Relaxed structures from a DFT study of P on Se's site in free-standing monolayer WSSe (Janus 2H)

They can include metastable forms and reference structures, such as a clean host or a free molecule. Learned potentials proposed many of the starting structures, and made any amorphous part.

A slab (PS36Se35W36, charge -2, net moment 1 μB), relaxed in r2SCAN+rVV10:
108
Lattice="19.4011 0 0 -9.7005 16.8018 0 0 0 19" pbc="T T F"
Se 9.701 7.468 7.848
Se -4.85 10.267 7.85
Se -1.616 10.265 7.85
Se 4.851 10.267 7.85
Se 0 13.069 7.846
Se 3.197 1.871 7.875
Se 6.453 1.867 7.854
Se 9.701 1.869 7.851
Se 12.949 1.867 7.854
Se 16.205 1.87 7.874
Se -1.6 4.635 7.875
Se 1.601 4.634 7.876
Se 4.837 4.659 7.862
Se 8.08 4.667 7.851
Se 11.322 4.667 7.851
Se 14.565 4.659 7.862
Se -3.227 7.455 7.853
Se 0.001 7.458 7.859
Se 3.228 7.455 7.854
Se 6.463 7.465 7.852
Se 12.939 7.465 7.852
Se 1.617 10.265 7.85
Se 8.084 10.273 7.853
Se 11.318 10.273 7.852
Se -6.474 13.081 7.854
Se -3.237 13.07 7.85
Se 3.238 13.07 7.85
Se 6.475 13.08 7.854
Se 9.701 13.084 7.861
Se -8.104 15.901 7.876
Se -4.86 15.874 7.857
Se -1.62 15.871 7.85
Se 1.62 15.871 7.85
Se 4.861 15.873 7.857
Se 8.105 15.901 7.876
P 0 1.868 7.974
W 6.465 0 9.549
W 9.701 0 9.543
W 12.937 0 9.549
W 8.078 2.799 9.546
W 11.324 2.799 9.545
W 6.464 5.598 9.549
W 9.701 5.602 9.543
W 12.938 5.598 9.549
W -4.843 8.399 9.544
W -1.619 8.4 9.549
W 1.62 8.4 9.549
W 4.844 8.399 9.545
W 8.086 8.4 9.545
W 11.317 8.4 9.544
W -6.463 11.208 9.545
W -3.233 11.201 9.544
W 0.001 11.205 9.542
W 3.234 11.201 9.545
W 6.464 11.208 9.546
W 9.701 11.207 9.546
W -4.851 14.003 9.548
W -1.614 14.001 9.544
W 1.615 14.001 9.543
W 4.853 14.003 9.548
W 0.001 0.041 9.584
W 3.237 0 9.566
W 16.164 0 9.565
W -1.584 2.781 9.585
W 1.585 2.781 9.585
W 4.845 2.795 9.558
W 14.558 2.795 9.557
W -3.226 5.599 9.559
W 0 5.604 9.565
W 3.228 5.599 9.559
W -8.082 14.01 9.558
W 8.083 14.008 9.559
S 3.241 1.858 11.096
S 6.468 1.864 11.078
S 9.701 1.867 11.069
S 12.934 1.864 11.077
S 16.162 1.858 11.095
S -1.61 4.677 11.095
S 1.611 4.677 11.095
S 4.849 4.665 11.08
S 8.086 4.667 11.071
S 11.317 4.667 11.071
S 14.553 4.665 11.079
S -3.233 7.47 11.079
S 0 7.478 11.081
S 3.233 7.471 11.079
S 6.465 7.469 11.071
S 9.701 7.467 11.071
S 12.937 7.469 11.07
S -4.849 10.267 11.071
S -1.615 10.271 11.071
S 1.615 10.271 11.071
S 4.85 10.267 11.071
S 8.083 10.27 11.069
S 11.319 10.27 11.069
S -6.463 13.069 11.078
S -3.231 13.068 11.071
S 0 13.068 11.071
S 3.232 13.069 11.071
S 6.464 13.069 11.078
S 9.701 13.069 11.079
S -8.072 15.87 11.093
S -4.842 15.863 11.082
S -1.614 15.868 11.071
S 1.614 15.868 11.071
S 4.843 15.863 11.082
S 8.074 15.869 11.093
S 0.001 1.868 11.154

A slab (PS36Se35W36, charge +1, net moment 2 μB), relaxed in HSE06:
108
Lattice="19.3317 0 0 -9.6658 16.7417 0 0 0 19" pbc="T T F"
Se 9.665 1.862 7.846
Se 8.053 4.65 7.848
Se 11.278 4.65 7.847
Se 6.441 7.437 7.849
Se 9.665 7.442 7.846
Se 12.89 7.438 7.848
Se -4.834 10.232 7.845
Se -1.611 10.231 7.845
Se 1.61 10.231 7.845
Se 4.834 10.232 7.845
Se 8.058 10.233 7.848
Se 11.274 10.233 7.848
Se -3.223 13.02 7.846
Se -0.001 13.023 7.843
Se 3.223 13.02 7.845
Se -1.609 15.811 7.845
Se 1.609 15.811 7.845
Se 3.212 1.853 7.879
Se 6.439 1.859 7.855
Se 12.893 1.859 7.854
Se 16.123 1.853 7.877
Se -1.597 4.639 7.879
Se 1.598 4.638 7.881
Se 4.824 4.646 7.861
Se 14.507 4.647 7.859
Se -3.221 7.436 7.853
Se 0 7.447 7.851
Se 3.221 7.437 7.853
Se -6.444 13.024 7.854
Se 6.445 13.024 7.852
Se 9.666 13.034 7.862
Se -8.057 15.826 7.881
Se -4.83 15.811 7.857
Se 4.83 15.811 7.854
Se 8.062 15.827 7.88
P 0.003 1.863 8.093
W 9.666 0.002 9.54
W 8.055 2.79 9.543
W 11.277 2.789 9.542
W 6.444 5.578 9.546
W 9.666 5.583 9.541
W 12.887 5.578 9.545
W -4.833 8.375 9.541
W -1.613 8.375 9.544
W 1.612 8.375 9.544
W 4.833 8.375 9.542
W 8.052 8.37 9.541
W 11.279 8.369 9.54
W -3.22 11.16 9.54
W 0 11.166 9.538
W 3.219 11.16 9.539
W 6.445 11.159 9.542
W 9.666 11.165 9.546
W 12.886 11.159 9.542
W -4.828 13.949 9.546
W -1.612 13.95 9.539
W 1.611 13.949 9.539
W 4.829 13.949 9.545
W -3.213 16.736 9.547
W 3.213 16.737 9.545
W 0.004 0.014 9.595
W -1.604 2.78 9.59
W 1.606 2.777 9.593
W 4.836 2.788 9.56
W 14.498 2.789 9.558
W -3.218 5.583 9.557
W 0 5.606 9.562
W 3.218 5.584 9.559
W -8.045 13.95 9.56
W 8.045 13.951 9.559
W -6.431 16.733 9.566
W 6.432 16.733 9.562
S 3.248 1.842 11.097
S 16.086 1.842 11.093
S 6.453 1.855 11.075
S 9.666 1.862 11.069
S 12.88 1.856 11.073
S 8.059 4.65 11.07
S 11.273 4.649 11.069
S -1.604 4.673 11.089
S 1.604 4.674 11.09
S 4.835 4.655 11.08
S 14.496 4.655 11.078
S -3.226 7.449 11.073
S 6.443 7.441 11.07
S 9.665 7.443 11.068
S 12.889 7.441 11.069
S -0.001 7.466 11.08
S 3.226 7.451 11.074
S -4.832 10.234 11.069
S -1.609 10.236 11.069
S 1.608 10.236 11.069
S 4.831 10.235 11.069
S 8.056 10.228 11.07
S 11.275 10.227 11.07
S -6.432 13.012 11.076
S -3.218 13.016 11.07
S 0 13.024 11.067
S 3.218 13.017 11.069
S 6.433 13.012 11.075
S 9.665 13.021 11.079
S -8.033 15.799 11.097
S -4.814 15.803 11.081
S -1.602 15.807 11.071
S 1.603 15.807 11.07
S 4.815 15.804 11.079
S 8.035 15.8 11.093
S 0 1.863 11.157

A slab (PS36Se35W36, charge +1), relaxed in rev-vdW-DF2:
108
Lattice="19.4273 0 0 -9.7137 16.8245 0 0 0 19" pbc="T T F"
Se 6.468 1.865 7.826
Se 9.71 1.869 7.82
Se 12.964 1.874 7.826
Se -1.609 4.655 7.848
Se 4.838 4.662 7.841
Se 8.089 4.675 7.823
Se 11.338 4.673 7.823
Se 14.577 4.669 7.835
Se -3.232 7.469 7.837
Se -0.004 7.465 7.842
Se 3.231 7.474 7.825
Se 6.475 7.473 7.824
Se 9.711 7.477 7.822
Se 12.953 7.48 7.825
Se -4.859 10.282 7.828
Se -1.62 10.283 7.823
Se 1.62 10.279 7.823
Se 4.856 10.28 7.822
Se 8.097 10.287 7.826
Se 11.335 10.284 7.827
Se -6.482 13.097 7.841
Se -3.239 13.086 7.825
Se -0.003 13.084 7.821
Se 3.241 13.088 7.821
Se 6.487 13.094 7.829
Se 9.714 13.094 7.84
Se -4.871 15.893 7.845
Se -1.623 15.892 7.824
Se 1.623 15.89 7.82
Se 4.861 15.891 7.822
Se 3.199 1.868 7.866
Se 16.233 1.876 7.862
Se 1.6 4.64 7.864
Se -8.105 15.907 7.853
Se 8.123 15.922 7.865
P -0.01 1.862 7.97
W 6.475 -0.001 9.547
W 12.954 0.005 9.538
W 8.091 2.808 9.538
W 11.329 2.799 9.536
W 6.467 5.604 9.542
W 9.716 5.604 9.537
W 12.952 5.614 9.542
W -4.855 8.41 9.544
W -1.619 8.426 9.548
W 1.618 8.413 9.545
W 4.858 8.407 9.538
W 8.093 8.416 9.538
W 11.328 8.409 9.54
W -6.476 11.219 9.546
W -3.238 11.216 9.542
W 0.003 11.214 9.538
W 3.238 11.221 9.537
W 6.47 11.215 9.54
W 9.719 11.214 9.547
W -1.619 14.024 9.539
W 1.615 14.018 9.535
W 4.862 14.02 9.54
W 0.004 16.822 9.536
W 0.04 0.024 9.594
W 3.231 0.003 9.574
W -1.578 2.828 9.591
W 1.559 2.771 9.597
W 4.866 2.788 9.558
W 14.578 2.802 9.552
W -0.001 5.6 9.57
W 3.228 5.624 9.557
W 16.186 5.598 9.558
W -4.845 14.014 9.551
W 8.097 14.028 9.557
W 11.322 14.022 9.564
W 6.454 16.812 9.557
S 3.247 1.869 11.112
S 6.489 1.863 11.093
S 9.71 1.867 11.078
S 12.946 1.87 11.084
S 16.189 1.86 11.095
S -1.624 4.701 11.125
S 1.623 4.684 11.111
S 4.852 4.671 11.088
S 8.095 4.676 11.081
S 11.333 4.67 11.08
S 14.559 4.673 11.094
S -3.236 7.483 11.088
S -0.002 7.489 11.094
S 3.238 7.493 11.092
S 6.478 7.476 11.082
S 9.709 7.474 11.08
S 12.949 7.482 11.085
S -4.857 10.28 11.086
S -1.617 10.292 11.088
S 1.623 10.286 11.083
S 4.852 10.279 11.08
S 8.091 10.283 11.083
S 11.336 10.275 11.088
S -6.47 13.083 11.092
S -3.227 13.082 11.09
S -0.001 13.085 11.079
S 3.236 13.089 11.079
S 6.473 13.081 11.087
S 9.708 13.076 11.099
S -8.073 15.873 11.129
S -4.847 15.883 11.097
S -1.612 15.892 11.084
S 1.621 15.887 11.078
S 4.84 15.881 11.092
S 8.085 15.896 11.098
S -0.011 1.864 11.18

A slab (PS36Se35W36, net moment 1 μB), relaxed in rev-vdW-DF2:
108
Lattice="19.4273 0 0 -9.7137 16.8245 0 0 0 19" pbc="T T F"
Se 6.464 1.869 7.839
Se 9.713 1.87 7.831
Se 12.963 1.869 7.838
Se 4.847 4.668 7.841
Se 8.092 4.672 7.831
Se 11.334 4.672 7.83
Se 14.58 4.668 7.84
Se -3.234 7.465 7.833
Se 0 7.47 7.831
Se 3.234 7.465 7.834
Se 6.472 7.474 7.83
Se 9.714 7.479 7.828
Se 12.955 7.474 7.83
Se -4.858 10.283 7.828
Se -1.618 10.278 7.827
Se 1.618 10.278 7.827
Se 4.858 10.282 7.828
Se 8.097 10.286 7.829
Se 11.33 10.286 7.829
Se -6.479 13.096 7.832
Se -3.241 13.088 7.829
Se 0 13.087 7.826
Se 3.241 13.087 7.828
Se 6.479 13.096 7.831
Se 9.714 13.105 7.843
Se -4.867 15.898 7.843
Se -1.62 15.891 7.828
Se 1.62 15.891 7.828
Se 4.867 15.898 7.842
Se 3.21 1.871 7.854
Se 16.218 1.871 7.853
Se -1.604 4.636 7.862
Se 1.604 4.635 7.863
Se -8.115 15.924 7.863
Se 8.115 15.924 7.862
P 0 1.878 7.962
W 9.714 -0.001 9.544
W 8.093 2.803 9.547
W 11.334 2.803 9.546
W 6.476 5.605 9.548
W 9.714 5.61 9.543
W 12.951 5.605 9.547
W -4.854 8.414 9.543
W -1.618 8.41 9.545
W 1.618 8.41 9.545
W 4.854 8.414 9.544
W 8.092 8.413 9.542
W 11.335 8.413 9.542
W -6.477 11.22 9.543
W -3.235 11.216 9.542
W 0 11.219 9.54
W 3.235 11.216 9.541
W 6.477 11.22 9.543
W 9.714 11.222 9.546
W -4.856 14.021 9.549
W -1.62 14.02 9.542
W 1.62 14.02 9.542
W 4.856 14.021 9.548
W 3.232 16.82 9.55
W 3.237 0.004 9.571
W 16.19 0.004 9.569
W 0.001 0.05 9.594
W 1.604 2.769 9.59
W 4.851 2.806 9.561
W 14.577 2.806 9.56
W 17.822 2.771 9.59
W -3.234 5.604 9.558
W 0 5.623 9.563
W 3.234 5.604 9.558
W -8.085 14.025 9.559
W 8.084 14.026 9.559
W -3.232 16.82 9.551
S 3.256 1.86 11.122
S 6.48 1.866 11.092
S 9.714 1.869 11.086
S 12.948 1.866 11.091
S 16.171 1.86 11.12
S -1.612 4.68 11.104
S 1.612 4.68 11.104
S 4.859 4.678 11.097
S 8.098 4.673 11.088
S 11.33 4.673 11.087
S 14.568 4.678 11.096
S -3.238 7.481 11.09
S 0 7.492 11.097
S 3.238 7.482 11.09
S 6.474 7.479 11.085
S 9.714 7.481 11.084
S 12.954 7.479 11.085
S -4.856 10.284 11.084
S -1.617 10.283 11.084
S 1.617 10.283 11.084
S 4.856 10.285 11.084
S 8.095 10.282 11.085
S 11.332 10.282 11.085
S -6.468 13.082 11.094
S -3.235 13.082 11.086
S 0 13.086 11.083
S 3.236 13.083 11.086
S 6.468 13.082 11.094
S 9.713 13.09 11.091
S -8.086 15.885 11.113
S -4.847 15.885 11.098
S -1.613 15.885 11.089
S 1.614 15.885 11.088
S 4.847 15.885 11.096
S 8.086 15.886 11.112
S -0.001 1.876 11.174

A slab (PS36Se35W36, charge -1), relaxed in rev-vdW-DF2:
108
Lattice="19.4273 0 0 -9.7137 16.8245 0 0 0 19" pbc="T T F"
Se 6.462 1.87 7.84
Se 9.713 1.869 7.833
Se 12.965 1.868 7.839
Se 4.843 4.666 7.846
Se 8.09 4.672 7.835
Se 11.337 4.671 7.835
Se 14.585 4.665 7.845
Se -3.231 7.466 7.839
Se 0 7.466 7.841
Se 3.231 7.465 7.84
Se 6.472 7.474 7.835
Se 9.714 7.478 7.833
Se 12.956 7.475 7.835
Se -4.857 10.282 7.833
Se -1.619 10.278 7.832
Se 1.619 10.278 7.833
Se 4.857 10.281 7.833
Se 8.095 10.286 7.835
Se 11.332 10.287 7.835
Se -6.482 13.099 7.84
Se -3.241 13.088 7.833
Se -0.001 13.086 7.83
Se 3.24 13.087 7.833
Se 6.483 13.097 7.839
Se 9.714 13.102 7.846
Se -4.867 15.896 7.842
Se -1.623 15.892 7.833
Se 1.621 15.891 7.832
Se 4.867 15.894 7.841
Se 3.2 1.872 7.862
Se 16.229 1.871 7.86
Se -1.601 4.639 7.86
Se 1.603 4.639 7.861
Se -8.115 15.922 7.862
Se 8.117 15.921 7.861
P 0.001 1.869 7.964
W 9.713 -0.002 9.546
W 8.093 2.801 9.548
W 11.335 2.801 9.548
W 9.714 5.607 9.546
W -4.853 8.412 9.548
W 4.854 8.412 9.548
W 8.094 8.413 9.547
W 11.334 8.413 9.546
W -6.474 11.22 9.548
W -3.236 11.217 9.546
W 0 11.217 9.545
W 3.237 11.217 9.546
W 6.474 11.219 9.548
W -1.618 14.02 9.545
W 1.618 14.02 9.545
W 0.001 0.033 9.591
W -1.589 2.787 9.59
W 1.591 2.788 9.592
W 4.851 2.801 9.564
W 14.577 2.799 9.561
W -3.231 5.605 9.561
W 0 5.613 9.569
W 3.231 5.605 9.563
W 6.472 5.606 9.551
W 12.956 5.606 9.55
W -1.617 8.414 9.551
W 1.617 8.414 9.552
W 9.713 11.221 9.551
W -8.094 14.029 9.563
W -4.854 14.022 9.552
W 4.854 14.021 9.552
W 8.094 14.027 9.563
W -6.471 16.823 9.571
W -3.238 16.822 9.552
W 3.238 16.821 9.551
W 6.472 16.821 9.569
S 3.246 1.86 11.115
S 6.479 1.866 11.095
S 9.714 1.867 11.088
S 12.949 1.865 11.093
S 16.182 1.858 11.113
S -1.614 4.685 11.113
S 1.614 4.686 11.114
S 4.856 4.673 11.099
S 8.095 4.672 11.088
S 11.333 4.671 11.088
S 14.572 4.673 11.097
S -3.236 7.482 11.093
S 0 7.489 11.1
S 3.236 7.482 11.094
S 6.475 7.479 11.088
S 9.714 7.478 11.086
S 12.954 7.478 11.087
S -4.855 10.283 11.087
S -1.618 10.286 11.088
S 1.618 10.286 11.088
S 4.855 10.283 11.088
S 8.093 10.282 11.088
S 11.334 10.283 11.088
S -6.471 13.085 11.095
S -3.234 13.084 11.089
S 0 13.086 11.087
S 3.234 13.084 11.088
S 6.471 13.085 11.094
S 9.714 13.087 11.098
S -8.082 15.889 11.114
S -4.847 15.885 11.101
S -1.616 15.887 11.089
S 1.616 15.887 11.088
S 4.847 15.883 11.1
S 8.082 15.888 11.113
S 0 1.869 11.17
